Relaxed structures: Sn3Zn on amorphous Al2O3

The learned potential PET-MAD made the oxide and the electrode by melting and quenching. DFT then relaxed the atoms toward forces of 0.1 eV/Å.

A periodic stack of oxide and electrode (Al58O87Sn38Zn12), relaxed in r2SCAN:
195
Lattice="10.5 0 0 0 10.5 0 0 0 27.6164" pbc="T T T"
Al 9.891 3.843 0.328
O 1.896 6.454 0.443
O 6.912 6.18 0.565
Al 0.247 6.861 0.602
O 1.189 3.723 0.984
O 4.28 2.19 1.08
O 9.085 2.397 1.114
O 4.109 5.094 1.074
O 6.53 3.696 1.247
O 9.836 5.443 1.24
O 6.67 0.701 1.321
O 2.476 10.059 1.266
Al 4.885 0.378 1.382
Al 9.942 0.852 1.503
Al 7.406 2.24 1.659
Al 7.262 9.497 1.655
Al 2.814 6.037 1.85
O 0.251 8.206 1.804
O 5.481 9.111 1.839
Al 4.863 3.665 1.871
O 0.863 1.529 2.207
Al 6.969 6.372 2.331
Al 1.81 8.831 2.337
O 8.935 10.106 2.299
O 7.779 7.942 2.532
O 3.083 7.663 2.599
Al 1.349 3.373 2.721
Al 2.411 0.841 2.8
Al 9.564 5.205 2.988
O 4.185 0.516 3.078
Al 4.731 8.135 3.119
Al 9.41 8.386 3.083
O 2.14 5.133 3.227
O 7.842 5.074 3.17
O 5.472 6.531 3.243
O 7.451 2.321 3.376
O 2.578 2.461 3.6
O 10.339 3.76 3.61
O 5.295 3.889 3.562
O 9.897 6.705 3.692
O 1.562 9.969 3.691
Al 7.092 3.873 4.277
O 4.829 9.015 4.648
Al 4.875 0.305 4.728
Al 4.849 5.239 4.672
O 9.683 1.074 4.833
Al 7.923 1.434 4.834
O 9.816 8.813 4.799
Al 2.338 5.666 5.046
Al 0.333 10.214 5.033
O 6.475 0.657 5.241
Al 10.089 2.831 5.163
O 3.837 6.657 5.227
Al 2.736 2.686 5.356
Al 10.044 7.09 5.431
O 8.348 3.117 5.479
O 3.432 4.291 5.476
O 6.37 4.971 5.531
O 3.595 1.13 5.797
O 1.08 6.457 5.832
O 1.112 2.873 5.929
Al 4.63 7.996 6.103
O 8.752 6.467 6.341
O 1.172 10.261 6.499
Al 7.146 6.063 6.677
O 6.033 7.368 6.887
Al 2.772 10.499 6.967
O 3.815 9.13 7.149
Sn 6.816 0.497 8.988
Sn 7.066 4.15 8.991
Sn 9.737 9.485 9.199
Sn 9.453 2.281 9.305
Sn 6.956 7.695 9.345
Sn 4.485 2.589 9.416
Sn 9.648 5.926 9.452
Sn 1.689 7.466 9.538
Sn 4.256 9.253 9.473
Sn 1.581 3.977 9.621
Sn 4.293 5.923 9.575
Sn 1.785 0.82 9.696
Zn 5.376 0.833 11.512
Sn 8.12 10.166 11.711
Sn 6.958 5.064 11.805
Sn 1.34 8.89 12.156
Sn 9.467 2.578 12.302
Zn 6.583 7.818 12.314
Zn 4.78 3.276 12.355
Sn 2.006 2.444 12.502
Sn 9.81 6.152 12.489
Sn 4.204 6.044 12.665
Sn 4.208 9.123 12.808
Zn 6.924 2.033 13.158
Zn 4.072 1.269 13.822
Sn 1.697 5.244 13.781
Sn 0.089 0.321 13.878
Zn 8.325 4.125 14.18
Sn 8.601 8.376 14.21
Sn 6.348 6.153 14.897
Sn 6.476 10.427 14.918
Sn 5.54 3.259 15.391
Sn 1.665 7.869 15.619
Zn 3.889 9.435 15.6
Sn 9.448 3.416 16.512
Sn 1.79 4.21 16.515
Sn 2.993 1.496 16.568
Sn 0.131 0.516 16.951
Zn 9.836 7.964 17.014
Sn 4.55 6.997 17.281
Zn 8.213 9.771 17.371
Sn 7.109 1.695 17.496
Zn 7.315 7.449 17.544
Zn 5.646 9.57 17.635
Sn 9.24 5.626 18.323
Sn 1.708 6.57 18.319
Sn 6.338 4.772 18.529
Sn 2.884 9.435 18.633
Zn 3.619 3.988 18.671
Sn 4.562 1.427 19.011
O 2.479 4.144 20.349
O 3.558 9 20.725
O 6.856 5.4 20.781
Al 8.611 4.817 20.911
O 6.728 0.072 21.057
Al 2.363 5.793 21.051
O 8.157 3.019 21.221
O 9.252 8.657 21.16
O 6.115 8.155 21.317
Al 5.09 9.722 21.258
O 10.452 3.974 21.367
Al 1.584 3.161 21.465
O 1.435 7.329 21.477
Al 7.657 9.093 21.527
O 0.613 1.597 21.632
Al 5.729 6.432 21.625
O 3.99 6.097 21.704
Al 7.086 1.689 21.783
Al 10.24 7.579 22.049
Al 9.607 2.425 22.134
O 9.375 6.005 22.164
Al 2.697 8.473 22.168
O 5.726 2.26 22.608
O 8.547 1.062 22.74
O 2.675 2.311 22.707
O 1.799 5.082 22.797
O 4.499 10.217 22.81
O 1.657 9.69 22.899
Al 1.56 0.94 22.966
Al 0.005 4.905 23.084
O 7.616 9.039 23.325
Al 4.264 2.592 23.422
O 6.161 6.355 23.417
Al 3.284 5.763 23.615
O 3.243 7.612 23.61
O 10.047 3.267 23.655
O 4.445 4.329 23.79
O 10.489 7.847 23.881
Al 8.33 0.01 24.142
Al 6.586 7.907 24.171
Al 5.113 0.018 24.392
Al 6.049 4.83 24.381
O 0.765 0.705 24.543
O 7.424 3.723 24.466
Al 0.855 9.347 24.512
O 6.763 0.542 24.786
O 9.873 5.425 24.764
O 4.305 1.556 24.917
O 5.238 8.79 24.926
Al 9.237 3.756 25.191
Al 9.437 7.06 25.157
O 9.44 9.625 25.22
Al 7.16 2.161 25.326
O 3.164 6.074 25.404
Al 3.66 7.854 25.412
O 8.875 1.795 25.494
O 7.616 7.296 25.492
O 2.273 9.117 25.812
Al 0.05 1.338 26.062
O 5.741 5.161 26.103
O 0.241 3.206 26.374
O 6.183 2.659 26.64
O 3.44 3.626 26.598
Al 4.5 2.096 26.743
O 1.813 1.342 26.843
O 8.533 4.255 26.83
Al 4.054 5.464 26.818
O 9.976 7.618 26.806
O 4.691 7.34 26.912
Al 9.161 9.235 26.915
Al 6.498 7.471 27.029
Al 1.888 3.081 27.13
Al 2.661 10.325 27.13
O 4.373 0.272 27.194
Al 6.858 4.475 27.313
O 10.061 0.166 27.466
O 7.548 8.915 27.569

A periodic stack of oxide and electrode (Al58O87Sn38Zn12), relaxed in r2SCAN:
195
Lattice="10.5 0 0 0 10.5 0 0 0 28.1428" pbc="T T T"
O 6.603 3.463 0.249
Al 3.242 6.02 0.184
O 9.374 4.58 0.318
Al 0.724 0.592 0.373
Al 6.185 1.789 0.544
O 3.85 4.268 0.53
O 6.652 5.943 0.477
O 4.409 1.456 0.636
O 2.103 9.962 0.818
Al 3.928 10.224 0.824
O 1.481 6.064 0.922
Al 3.218 2.716 0.979
Al 1.488 7.99 1.035
Al 7.721 4.658 1.075
Al 6.049 7.583 1.128
O 10.179 8.285 1.246
Al 0.014 5.318 1.478
O 4.386 6.791 1.488
O 5.321 9.469 1.627
O 0.036 1.23 1.856
O 6.61 1.406 2.188
O 9.226 6.211 2.321
O 8.461 9.787 2.484
O 0.616 4.16 2.637
O 7.011 7.694 2.585
O 2.69 2.439 2.652
O 7.757 4.121 2.733
O 2.271 7.905 2.668
Al 8.869 8.016 2.716
Al 6.688 10.154 2.669
Al 0.908 2.443 2.838
Al 3.633 6.675 3.117
Al 9.602 0.472 3.321
Al 7.009 2.694 3.542
O 3.038 5.082 3.653
Al 8.435 5.511 3.819
O 8.269 1.468 4.021
O 5.238 2.972 4.059
Al 1.426 8.443 4.103
O 0.295 1.599 4.217
Al 3.427 3.263 4.156
O 0.026 9.513 4.159
Al 1.191 5.013 4.255
O 6.314 9.583 4.275
O 8.668 7.439 4.432
Al 6.495 7.684 4.382
O 4.585 7.432 4.459
O 6.761 5.861 4.551
O 9.873 4.926 4.711
O 1.287 6.795 4.806
O 1.789 3.503 5.082
O 2.525 9.292 5.17
O 7.466 3.367 5.322
O 3.693 1.793 5.614
Al 8.278 1.763 5.828
Al 0.761 2.205 5.789
Al 5.343 2.506 5.866
Al 3.778 8.204 5.853
Al 6.733 4.847 5.995
Al 6.329 9.926 6.024
Al 10.412 9.9 6.021
O 8.897 0.146 6.233
Al 3.06 0.256 6.236
O 6.507 1.191 6.234
Al 8.577 7.461 6.235
O 6.965 8.222 6.232
O 1.244 0.603 6.457
O 9.748 2.807 6.503
Al 9.659 4.597 6.452
O 4.584 9.662 6.465
Al 1.108 6.905 6.629
O 10.259 8.177 6.628
O 5.339 4.075 6.662
O 8.228 5.695 6.699
O 2.78 7.343 7.028
O 0.499 5.409 7.147
Zn 3.373 6.959 8.889
Sn 3.131 0.589 9.328
Sn 4.864 4.673 9.539
Sn 7.266 2.728 9.565
Sn 6.195 10.335 9.607
Sn 7.975 5.733 9.813
Sn 8.736 8.698 9.847
Sn 9.859 1.129 10.039
Sn 1.389 3.501 9.997
Zn 5.661 7.572 9.968
Sn 0.799 6.502 10.431
Zn 3.906 2.529 11.121
Sn 1.29 9.556 11.142
Zn 9.362 3.819 11.243
Zn 3.469 7.619 11.303
Zn 2.99 5.049 11.773
Sn 4.508 10.259 12.036
Zn 5.455 5.933 12.077
Sn 7.7 0.636 12.227
Zn 1.283 2.042 12.281
Sn 7.693 7.388 12.347
Sn 6.344 3.327 12.429
Sn 10.376 6.358 13.463
Zn 1.283 10.49 13.796
Sn 9.431 3.341 13.981
Sn 2.953 5.409 14.418
Sn 7.266 9.273 14.552
Sn 7.159 5.275 15.023
Sn 1.762 8.167 15.045
Sn 1.944 2.345 15.108
Sn 3.918 10.468 15.217
Sn 4.987 7.444 15.379
Sn 4.829 3.435 15.528
Sn 9.72 0.388 15.626
Zn 0.617 4.717 15.829
Sn 9.18 7.545 16.038
Sn 6.592 1.154 16.122
Zn 8.585 3.197 16.475
Sn 1.815 8.07 18.038
Sn 2.751 0.439 18.165
Zn 1.782 2.95 18.314
Sn 8.091 5.267 18.307
Sn 4.443 6.827 18.29
Sn 4.292 3.869 18.43
Sn 0.571 5.348 18.467
Sn 6.975 8.096 18.515
Sn 9.706 9.313 18.547
Sn 9.817 1.877 18.565
Sn 5.666 0.196 18.754
Sn 6.84 2.789 19.46
O 3.805 8.463 21.035
O 0.576 2.42 21.147
O 6.844 6.803 21.311
O 0.918 9.717 21.482
O 2.111 4.998 21.558
O 6.394 3.321 21.653
Al 5.18 7.621 21.666
Al 0.249 0.869 21.778
Al 6.354 5.071 21.928
O 9.891 7.168 21.932
Al 2.464 9.014 21.942
O 4.754 5.823 22.007
O 9.202 0.122 22.063
Al 0.897 6.205 22.052
Al 1.224 3.558 22.229
Al 8.176 6.921 22.459
Al 9.876 9.007 22.479
Al 3.582 4.686 22.69
O 1.983 7.438 22.714
O 7.052 0.695 22.989
O 5.56 8.801 22.97
O 2.692 3.115 23.058
Al 6.186 2.237 23.19
O 0.328 4.851 23.228
O 7.541 5.453 23.282
O 8.258 8.446 23.267
O 2.78 10.071 23.364
Al 8.732 1.171 23.602
O 0.173 1.338 23.593
O 4.99 3.719 23.759
Al 7.063 9.626 23.826
O 4.791 1.139 23.938
O 0.223 9.192 24.027
O 7.776 2.775 24.069
Al 4.481 9.776 24.056
O 3.354 5.57 24.263
Al 2.594 7.113 24.327
Al 1.336 0.127 24.424
Al 3.603 2.326 24.35
Al 7.625 4.402 24.738
Al 0.287 5.22 24.941
O 3.595 8.345 25.046
O 8.461 0.126 25.053
O 2.222 1.464 25.236
O 1.039 6.804 25.167
O 5.971 9.584 25.244
Al 4.541 4.757 25.336
O 9.132 4.913 25.542
Al 0.208 8.372 25.567
O 3.645 3.312 25.911
O 6.275 4.623 25.904
O 1.45 9.603 26.095
O 0.906 4.096 26.213
Al 2.048 2.749 26.41
Al 8.579 0.821 26.649
O 9.502 7.879 26.632
Al 2.987 8.879 26.603
O 9.341 2.308 26.774
Al 9.73 3.911 26.887
O 4.319 5.815 26.86
Al 6.134 9.682 26.957
O 4.377 9.685 27.332
O 6.913 0.742 27.429
Al 5.604 4.817 27.666
O 9.7 10.401 27.745
O 2.572 7.675 27.77
O 7.148 8.595 28.016
Al 9.04 8.738 28.022
O 1.798 2.109 28.067

A periodic stack of oxide and electrode (Al58O87Sn38Zn12), relaxed in r2SCAN:
195
Lattice="10.5 0 0 0 10.5 0 0 0 28.1848" pbc="T T T"
O 3.967 5.327 0.088
O 10.221 7.383 0.069
O 5.998 10.408 0.112
O 6.781 4.042 0.18
Al 5.852 8.71 0.328
Al 5.106 4.027 0.474
O 0.443 1.667 0.601
O 7.554 8.186 0.71
Al 0.584 3.435 0.803
Al 5.738 1.323 1.001
Al 2.419 5.288 0.98
O 0.534 9.574 1.102
O 4.366 8.465 1.195
Al 7.902 3.589 1.418
O 7.41 1.821 1.648
O 2.176 3.655 1.658
O 9.654 3.949 1.707
O 1.655 6.587 1.847
Al 0.321 7.851 1.833
Al 0.815 0.569 1.998
O 4.782 4.053 2.241
O 4.737 1.45 2.477
O 6.087 6.942 2.518
O 9.279 6.977 2.52
Al 7.682 7.754 2.51
O 2.32 1.039 2.748
Al 3.371 2.814 2.706
O 7.562 4.728 2.712
Al 8.116 0.672 2.822
Al 4.546 7.815 2.773
O 9.893 0.644 3.007
Al 5.893 5.229 3.025
O 7.537 9.488 3.082
Al 9.326 5.25 3.235
Al 3.801 0.304 3.425
O 3.69 6.467 3.476
O 0.975 8.2 3.623
Al 1.896 6.575 3.68
O 4.38 9.205 3.899
O 0.482 5.436 3.996
O 7.967 1.297 4.443
O 2.895 3.337 4.371
O 5.746 5.309 4.726
O 7.579 7.441 4.711
Al 9.884 0.81 4.82
Al 7.635 9.158 4.901
O 3.862 0.969 5.041
O 10.447 2.461 4.992
O 8.684 4.869 4.977
Al 0.282 8.775 5.199
O 9.245 9.689 5.274
O 1.031 10.427 5.443
Al 1.446 3.22 5.517
Al 7.255 5.886 5.52
Al 4.136 5.994 5.45
O 2.329 6.217 5.46
Al 4.787 9.181 5.743
Al 3.977 2.746 5.769
Al 0.627 5.921 5.811
O 6.41 10.09 5.827
Al 7.051 1.414 5.955
Al 9.303 3.522 5.984
O 4.864 7.486 6.051
Al 2.532 0.479 6.177
O 5.691 2.497 6.246
O 0.007 7.442 6.231
O 0.396 4.321 6.503
O 4.161 4.453 6.499
O 2.411 2.198 6.625
O 8.351 2.297 6.763
O 3.5 9.702 6.867
O 7.021 5.226 7.099
Al 5.757 4.071 7.262
Sn 3.624 8.283 8.677
Sn 0.581 8.466 9.481
Sn 8.366 10.182 9.528
Sn 0.503 5.206 9.581
Sn 10.2 2.087 9.825
Sn 5.29 3.192 9.779
Sn 5.37 0.17 9.95
Sn 6.686 7.552 9.91
Sn 2.216 0.543 10.174
Zn 7.194 4.811 10.79
Sn 2.699 3.77 10.989
Zn 4.849 5.802 11.04
Zn 7.454 2.205 11.118
Sn 9.194 6.742 11.478
Sn 2.399 6.956 11.476
Zn 9.382 3.912 11.673
Zn 4.973 8.268 12.017
Sn 10.295 10.043 12.024
Zn 0.778 2.187 12.479
Sn 7.119 10.086 12.498
Sn 3.611 0.013 12.829
Sn 5.592 2.482 13.476
Sn 5.92 5.825 13.704
Zn 2.715 3.602 13.832
Sn 1.359 6.143 14.099
Sn 8.851 2.742 14.171
Sn 8.819 6.516 14.523
Sn 0.285 8.954 15.022
Zn 5.588 0.335 15.215
Sn 1.034 1.681 15.165
Sn 8.365 0.012 15.514
Zn 6.895 4.041 15.547
Sn 6.307 8.216 15.497
Sn 3.235 9.279 15.494
Sn 3.783 6.093 15.61
Zn 10.453 4.353 15.651
Sn 4.059 2.663 16.093
Zn 8.389 5.496 17.131
Zn 1.667 2.687 18.061
Sn 0.747 8.464 18.052
Sn 2.77 0.276 18.187
Sn 5.628 0.92 18.22
Sn 0.549 5.247 18.176
Sn 6.565 3.85 18.315
Sn 3.647 4.701 18.342
Sn 6.573 8.416 18.409
Sn 8.958 10.243 18.501
Sn 9.357 2.799 18.631
Sn 3.68 7.836 18.599
Sn 8.906 7.001 19.278
O 3.584 7.765 20.921
O 5.295 10.354 21.096
O 8.917 3.105 21.192
O 2.025 5.075 21.253
Al 2.385 6.694 21.626
O 6.041 2.76 21.745
O 0.824 7.58 21.736
Al 4.121 9.251 21.704
O 0.884 2.29 21.801
O 2.495 10.133 21.799
Al 7.52 3.815 21.855
O 10.2 0.002 22.022
Al 6.222 0.966 22.011
O 7.408 5.626 21.95
Al 8.731 6.864 21.98
Al 0.952 9.276 22.096
Al 9.668 1.839 22.179
O 3.269 2.594 22.22
Al 1.807 3.733 22.229
O 7.94 0.903 22.343
Al 2.167 1.228 22.435
O 8.111 8.383 22.479
Al 4.699 3.433 22.687
O 4.753 5.152 22.724
Al 8.707 9.908 22.858
Al 6.312 5.54 23.353
O 2.513 6.791 23.446
O 4.502 8.765 23.375
O 9.644 6.375 23.507
O 5.531 0.768 23.645
O 7.243 3.959 23.724
Al 0.788 7.16 23.804
O 0.806 8.92 23.838
O 9.796 2.504 23.93
O 1.626 0.958 24.1
O 1.766 3.869 24.052
Al 3.998 7.24 24.307
O 4.679 3.274 24.538
O 5.922 6.8 24.495
O 9.122 10.198 24.562
Al 8.422 3.17 24.837
Al 4.917 9.882 24.76
Al 0.411 10.28 24.929
Al 5.661 1.887 24.997
Al 0.956 2.416 24.963
Al 3.188 4.119 25.143
Al 9.331 6.052 25.259
O 6.596 9.467 25.483
O 7.378 1.806 25.556
O 3.711 5.787 25.574
O 0.51 6.551 25.559
O 3.782 8.625 25.67
O 9.002 4.469 25.798
Al 6.674 7.718 25.767
Al 8.006 0.094 25.867
O 4.559 0.82 25.87
O 0.171 1.277 26.116
O 2.502 2.848 26.217
O 8.344 7.327 26.161
O 0.858 9.351 26.401
Al 2.524 9.089 26.885
Al 3.449 1.554 27.029
Al 4.035 6.661 27.096
O 5.62 7.465 27.177
Al 0.884 6.544 27.259
O 8.959 10.026 27.283
O 2.45 7.382 27.488
Al 0.35 0.205 27.582
O 2.536 0.199 27.626
Al 8.839 8.28 27.683
O 1.106 4.906 27.968
O 4.606 2.388 28.16

A periodic stack of oxide and electrode (Al58O87Sn38Zn12), relaxed in r2SCAN:
195
Lattice="10.5 0 0 0 10.5 0 0 0 28.8692" pbc="T T T"
Al 3.514 1.659 0.192
O 4.412 3.19 0.218
O 5.454 7.922 0.347
O 4.856 0.343 0.462
Al 9.06 5.722 0.454
Al 1.848 5.897 0.46
Al 4.198 9.206 0.568
O 8.465 4.025 0.743
Al 9.598 10.016 0.696
Al 6.041 3.598 0.785
Al 6.562 0.409 0.914
O 6.957 2.102 0.916
O 0.967 9.966 0.913
O 9.65 1.246 0.964
O 0.194 5.47 0.961
O 7.958 6.867 0.968
O 2.019 7.528 1.132
Al 1.027 1.229 1.463
Al 6.368 6.842 1.533
O 5.577 5.196 1.602
Al 8.702 2.52 1.771
O 2.818 1.696 2.005
O 2.352 4.947 2
O 9.233 9.151 2.169
O 3.749 9.308 2.278
O 0.115 2.921 2.448
Al 0.652 4.623 2.515
O 6.552 10.104 2.542
Al 4.015 5.117 2.582
Al 2.673 7.957 2.715
O 0.63 0.515 3.248
O 3.978 6.791 3.151
O 6.652 7.542 3.167
Al 7.796 8.951 3.2
O 7.874 2.432 3.279
Al 10.483 9.39 3.441
Al 4.932 10.066 3.45
Al 3.48 2.377 3.518
O 4.352 3.897 3.741
O 4.896 1.293 3.831
O 1.322 8.255 3.803
O 10.385 5.176 3.918
Al 0.468 2.071 4.018
Al 6.633 1.833 4.334
Al 5.258 7.345 4.316
O 1.995 2.885 4.469
O 9.046 8.991 4.511
O 4.835 8.935 4.721
O 7.295 0.527 5.266
O 5.641 5.986 5.332
O 10.025 1.75 5.416
O 2.14 6.063 5.429
O 6.348 3.08 5.55
Al 10.056 5.402 5.587
Al 1.403 7.625 5.568
Al 2.18 4.338 5.738
Al 5.102 4.322 5.878
O 8.415 5.013 6.109
O 10.238 7.109 6.064
Al 8.672 0.837 6.198
Al 9.011 8.398 6.196
O 1.552 9.117 6.413
O 3.608 3.892 6.525
O 0.53 4.144 6.503
Al 7.011 6.111 6.509
O 7.513 7.712 6.626
Al 7.518 3.605 6.772
Al 10.445 2.555 6.989
O 9.449 9.941 7.001
O 8.628 2.358 7.311
O 6.295 4.738 7.399
Al 0.724 10.147 7.524
O 0.877 1.363 7.757
Sn 4.499 9.292 8.706
Sn 10.019 6.91 10.036
Sn 7.566 8.619 9.96
Sn 1.385 9.14 9.979
Sn 3.017 1.143 10.223
Sn 6.663 5.814 10.379
Sn 3.572 7.165 10.459
Sn 5.708 2.899 10.592
Sn 3.071 4.236 10.759
Zn 8.247 3.608 10.898
Sn 0.188 4.305 11.284
Sn 5.381 10.127 11.46
Sn 8.082 0.916 11.73
Zn 9.897 9.258 11.795
Sn 2.582 10.372 12.909
Sn 6.559 7.519 12.96
Sn 6.206 4.519 13.218
Sn 0.373 6.85 13.204
Sn 3.34 7.408 13.397
Sn 3.317 4.122 13.803
Sn 10.39 0.398 13.998
Zn 8.8 8.435 14.027
Sn 0.331 3.344 14.058
Zn 5.019 9.491 14.26
Sn 7.267 0.99 14.735
Sn 4.151 1.564 14.9
Sn 8.244 4.028 15.174
Zn 1.356 5.425 15.515
Zn 9.548 6.658 15.65
Zn 3.894 5.358 16.21
Zn 6.723 9 16.199
Sn 1.916 0.174 16.58
Sn 3.961 8.155 16.579
Sn 9.414 9.584 16.596
Zn 5.505 3.396 16.699
Sn 6.463 6.349 17.124
Sn 8.512 2.212 17.644
Sn 5.255 0.525 17.722
Zn 0.376 7.45 17.841
Sn 0.927 2.537 18.096
Sn 9.095 5.25 18.156
Sn 1.875 5.329 18.231
Zn 4.562 4.807 18.821
Sn 7.295 9.089 19.316
Sn 2.999 9.559 19.282
Sn 6.193 2.833 19.5
Sn 10.455 9.577 19.546
Sn 4.961 7.332 19.641
Zn 1.014 1.488 20.543
O 8.889 5.6 20.495
Sn 5.371 0.201 20.84
Al 9.593 4.338 21.511
Al 9.553 6.93 21.456
O 0.251 8.2 21.452
O 10.234 2.709 21.59
O 3.752 3.862 21.788
O 0.146 5.597 22.199
O 2.248 1.24 22.255
O 8.309 7.839 22.406
O 8.353 0.61 22.49
O 6.216 5.959 22.469
Al 4.674 5.045 22.626
Al 2.765 2.837 22.747
O 8.313 3.819 22.715
Al 9.056 2.128 22.778
Al 3.437 0.13 23.018
Al 0.932 8.583 22.986
O 2.626 9.027 23.015
O 3.338 6.144 23.117
Al 8.563 9.527 23.081
Al 1.599 5.606 23.194
Al 6.821 7.419 23.437
Al 7.135 4.821 23.505
O 1.691 3.931 23.708
O 5.643 4.021 23.922
O 10.228 9.55 23.851
O 1.198 7.142 24.04
Al 3.414 7.71 24.006
O 5.175 7.94 23.982
O 7.253 9.148 24.215
O 3.555 2.399 24.278
O 9.42 2.183 24.528
O 7.603 6.154 24.608
O 4.138 10.347 24.669
Al 5.65 9.446 24.87
Al 5.131 2.712 25.038
Al 2.606 3.721 25.335
O 6.518 1.699 25.393
O 10.07 5.189 25.46
Al 10.153 3.428 25.616
Al 10.31 9.527 25.633
Al 8.202 1.503 25.707
O 2.277 5.48 25.715
O 3.067 8.053 25.73
Al 0.766 6.532 25.778
O 9.902 7.764 25.843
O 1.243 2.81 26.126
Al 8.621 6.487 26.051
O 8.813 10.382 26.206
O 4.18 3.646 26.255
O 1.243 10.296 26.299
Al 3.489 9.772 26.461
O 5.322 9.215 26.617
O 8.839 2.826 26.786
Al 3.094 6.615 26.886
O 7.502 7.721 26.933
Al 1.721 1.349 27.044
O 4.892 6.309 26.952
O 3.435 0.973 27.177
Al 5.811 7.703 27.419
Al 8.375 9.142 27.468
O 8.778 5.511 27.569
O 1.356 7.017 27.556
Al 4.593 4.533 27.704
Al 8.059 3.932 27.858
O 6.362 4.205 27.977
O 3.041 9.015 28.129
O 9.972 8.894 28.196
O 3.133 5.393 28.29
Al 1.308 8.607 28.634
O 1.678 1.835 28.727
O 7.767 10.034 28.844
